Relaxed structures from a DFT study of interstitial F in amorphous In-Zn oxide (In:Zn = 1:5)

They can include metastable forms and reference structures, such as a clean host or a free molecule. Learned potentials proposed many of the starting structures, and made any amorphous part.

A periodic cell (FIn12O78Zn60, charge -1), relaxed in r2SCAN:
151
Lattice="12.2385 0 0 0 12.2385 0 0 0 12.2385" pbc="T T T"
Zn 6.226 6.454 0.006
Zn 6.144 9.843 0.006
O 9.283 10.198 0.104
O 2.036 1.547 0.18
O 11.335 3.111 0.201
Zn 10.183 4.865 0.361
Zn 0.854 6.481 0.395
Zn 6.342 0.165 0.68
Zn 4.172 1.986 0.655
Zn 0.937 3.069 0.696
O 1.936 4.798 0.686
O 6.477 2.074 0.819
In 10.13 1.51 0.873
Zn 1.229 12.183 0.884
O 11.468 12.087 1.067
O 8.911 3.714 1.389
O 4.497 0.194 1.478
Zn 1.186 9.382 1.479
O 11.483 5.906 1.557
Zn 3.719 10.614 1.585
O 1.896 7.552 1.787
Zn 10.914 7.808 1.803
O 6.841 10.72 1.758
In 4.026 7.195 1.895
Zn 8.737 10.143 1.94
O 6.047 6.25 2.023
O 8.988 8.143 2.023
O 4.292 3.082 2.372
O 2.005 11.025 2.422
Zn 7.405 2.128 2.511
Zn 2.697 4.176 2.458
Zn 5.61 4.444 2.612
O 9.09 1.178 2.701
O 1.01 3.213 2.704
O 11.864 9.319 2.743
O 4.41 9.021 2.815
Zn 11.254 11.248 2.827
Zn 11.869 4.565 2.935
Zn 7.584 7.16 2.894
Zn 8.889 4.526 3.049
Zn 4.442 1.126 3.213
O 3.5 5.731 3.474
Zn 1.633 6.724 3.569
In 6.054 10.31 3.642
O 9.446 10.684 3.705
O 6.373 0.923 3.797
O 7.061 3.794 3.767
O 11.705 0.605 3.978
Zn 1.03 1.775 3.986
Zn 10.28 2.003 4.103
O 10.424 3.881 4.088
O 8.713 6.099 4.173
O 7.095 8.553 4.195
Zn 8.237 0.002 4.328
O 2.875 1.029 4.319
Zn 2.239 11.442 4.336
O 0.258 5.718 4.466
Zn 0.207 9.028 4.584
Zn 3.583 9.093 4.656
O 4.322 10.91 4.696
O 1.94 8.126 4.89
Zn 6.269 2.345 5.061
Zn 10.592 6.009 5.069
In 9.107 9.096 5.096
Zn 4.369 5.101 5.271
O 0.696 10.75 5.379
O 10.935 7.996 5.451
O 7.087 11.062 5.489
O 9.447 0.951 5.582
O 1.212 2.643 5.706
O 4.684 3.228 5.678
In 7.792 4.859 5.693
Zn 1.007 4.558 5.816
Zn 3.094 2.212 5.909
Zn 6.268 7.842 5.853
In 11.14 11.918 5.87
O 6.028 5.915 6.135
O 4.343 8.213 6.305
Zn 5.249 11.639 6.266
O 7.459 2.953 6.532
O 2.818 5.222 6.462
Zn 2.577 7.147 6.505
O 9.537 5.493 6.727
O 9.9 10.414 6.739
O 7.934 8.405 6.757
Zn 11.834 8.021 7.216
Zn 8.752 1.578 7.262
O 3.106 10.979 7.255
O 5.151 0.973 7.377
Zn 1.199 10.962 7.378
O 12.23 0.397 7.478
O 0.087 4.255 7.503
In 7.864 10.533 7.498
Zn 0.577 2.305 7.637
Zn 5.848 2.798 7.682
Zn 9.027 7.117 7.805
O 1.239 7.154 7.873
Zn 10.41 4.305 7.992
O 2.632 2.209 8.083
Zn 3.248 4.155 8.062
In 4.206 9.353 8.099
O 5.82 10.656 8.085
Zn 3.353 0.394 8.173
Zn 5.816 6.144 8.24
O 0.192 9.616 8.261
O 9.906 2.51 8.494
O 8.073 0.147 8.592
O 5.101 4.4 8.553
O 10.571 7.748 8.751
Zn 10.494 9.763 8.761
O 7.624 6.45 8.964
In 0.749 5.495 9.107
O 5.238 7.808 9.207
In 5.934 0.202 9.394
Zn 11.821 0.341 9.437
O 8.43 9.643 9.379
Zn 1.169 8.496 9.525
O 6.564 2.22 9.569
F 1.492 11.915 9.631
Zn 7.127 8.25 9.748
O 0.288 2.12 9.793
O 2.357 4.415 9.796
O 11.066 5.096 9.782
O 2.93 9.235 9.757
Zn 8.508 2.1 9.856
O 3.882 0.276 10.115
O 10.793 11.162 10.138
In 2.38 2.055 10.327
Zn 11.023 3.217 10.427
Zn 5.534 3.666 10.351
Zn 8.35 5.387 10.354
Zn 10.992 7.086 10.627
O 0.862 6.945 10.705
In 8.717 11.354 10.677
O 9.061 3.695 10.88
Zn 4.06 8.133 10.897
Zn 2.863 10.894 10.899
O 6.618 11.477 11.195
O 4.001 3.102 11.349
O 6.64 4.841 11.398
O 8.994 1.027 11.469
Zn 3.215 4.955 11.477
O 9.393 6.432 11.648
O 6.965 8.172 11.739
Zn 11.395 10.362 11.903
O 4.181 6.603 12.072
O 1.263 10.489 12.075
Zn 7.631 3.325 12.188
Zn 8.969 8.234 12.221
O 11.345 8.4 12.191
O 4.208 9.731 12.151

A periodic cell (FIn12O78Zn60, charge -1), relaxed in HSE06:
151
Lattice="12.2385 0 0 0 12.2385 0 0 0 12.2385" pbc="T T T"
Zn 6.218 6.452 0.01
Zn 6.158 9.846 0.003
O 9.253 10.219 0.108
O 2.027 1.546 0.167
O 11.322 3.095 0.209
Zn 10.174 4.867 0.368
Zn 0.862 6.464 0.405
Zn 4.159 1.989 0.645
Zn 6.331 0.165 0.675
Zn 0.926 3.061 0.704
O 1.937 4.784 0.685
In 10.135 1.486 0.848
O 6.49 2.069 0.816
Zn 1.232 12.17 0.873
O 11.471 12.083 1.069
O 8.889 3.751 1.389
O 4.493 0.2 1.472
Zn 1.19 9.383 1.488
O 11.486 5.906 1.556
Zn 3.739 10.611 1.589
O 1.899 7.548 1.789
Zn 10.911 7.813 1.79
O 6.818 10.716 1.778
In 4.022 7.184 1.897
Zn 8.712 10.127 1.944
O 6.041 6.255 2.022
O 8.98 8.137 2.013
O 4.301 3.085 2.355
O 2.019 11.016 2.415
Zn 7.42 2.125 2.503
Zn 2.704 4.172 2.453
Zn 5.628 4.44 2.595
O 9.113 1.189 2.67
O 1.015 3.217 2.708
O 11.863 9.32 2.74
O 4.416 8.996 2.819
Zn 11.251 11.254 2.833
Zn 11.874 4.569 2.945
Zn 7.587 7.161 2.906
Zn 8.895 4.506 3.07
Zn 4.455 1.134 3.203
O 3.499 5.731 3.469
Zn 1.643 6.724 3.581
In 6.05 10.286 3.652
O 9.436 10.681 3.703
O 6.389 0.937 3.802
O 7.063 3.799 3.766
O 11.717 0.604 3.99
Zn 1.04 1.788 3.999
Zn 10.283 1.991 4.09
O 10.433 3.87 4.085
O 8.707 6.09 4.181
O 7.105 8.556 4.206
O 2.886 1.027 4.316
Zn 2.242 11.444 4.323
Zn 8.233 12.237 4.333
O 0.253 5.723 4.474
Zn 0.2 9.034 4.583
Zn 3.594 9.068 4.661
O 4.325 10.89 4.69
O 1.934 8.13 4.897
Zn 6.277 2.371 5.052
Zn 10.583 6.026 5.07
In 9.105 9.124 5.114
Zn 4.372 5.107 5.292
O 0.69 10.757 5.373
O 10.92 8.015 5.456
O 7.082 11.051 5.487
O 9.45 0.946 5.573
O 1.233 2.651 5.714
O 4.685 3.233 5.671
In 7.793 4.868 5.698
Zn 1.011 4.563 5.828
Zn 3.108 2.201 5.91
Zn 6.277 7.847 5.865
In 11.145 11.929 5.874
O 6.042 5.921 6.138
O 4.343 8.215 6.324
Zn 5.245 11.628 6.265
O 7.461 2.97 6.528
O 2.821 5.234 6.47
Zn 2.563 7.154 6.516
O 9.531 5.493 6.727
O 9.892 10.439 6.734
O 7.94 8.426 6.761
Zn 8.752 1.585 7.249
Zn 11.823 8.023 7.23
O 3.109 10.972 7.264
O 5.143 0.969 7.367
Zn 1.199 10.949 7.364
O 12.236 0.396 7.47
O 0.096 4.256 7.512
In 7.86 10.544 7.502
Zn 0.595 2.307 7.644
Zn 5.851 2.791 7.678
Zn 9.022 7.118 7.802
O 1.223 7.145 7.882
Zn 10.419 4.3 7.987
O 2.639 2.205 8.1
Zn 3.246 4.157 8.072
In 4.214 9.359 8.105
O 5.82 10.659 8.088
Zn 3.364 0.385 8.188
Zn 5.822 6.138 8.253
O 0.191 9.615 8.262
O 9.901 2.507 8.484
O 5.101 4.395 8.548
O 8.061 0.15 8.578
O 10.558 7.76 8.753
Zn 10.491 9.772 8.763
O 7.628 6.451 8.965
In 0.739 5.496 9.116
O 5.24 7.814 9.203
In 5.937 0.2 9.39
Zn 11.83 0.336 9.426
O 8.422 9.66 9.372
Zn 1.175 8.488 9.523
O 6.561 2.208 9.56
F 1.501 11.919 9.637
Zn 7.131 8.249 9.744
O 2.937 9.222 9.749
O 0.293 2.118 9.801
Zn 8.508 2.095 9.847
O 2.348 4.436 9.791
O 11.067 5.088 9.776
O 3.895 0.27 10.117
O 10.785 11.169 10.137
In 2.376 2.048 10.325
Zn 5.534 3.652 10.342
Zn 11.019 3.215 10.43
Zn 8.343 5.388 10.368
Zn 10.984 7.082 10.623
O 0.837 6.943 10.714
In 8.713 11.353 10.675
O 9.054 3.686 10.871
Zn 4.08 8.137 10.898
Zn 2.869 10.877 10.896
O 6.622 11.484 11.189
O 3.988 3.096 11.329
O 9.011 1.017 11.45
O 6.625 4.84 11.391
Zn 3.207 4.949 11.475
O 9.393 6.429 11.645
O 6.962 8.169 11.73
Zn 11.381 10.371 11.905
O 4.173 6.606 12.082
O 4.22 9.734 12.148
O 1.265 10.479 12.075
Zn 7.632 3.338 12.19
Zn 8.973 8.241 12.218
O 11.295 8.418 12.177
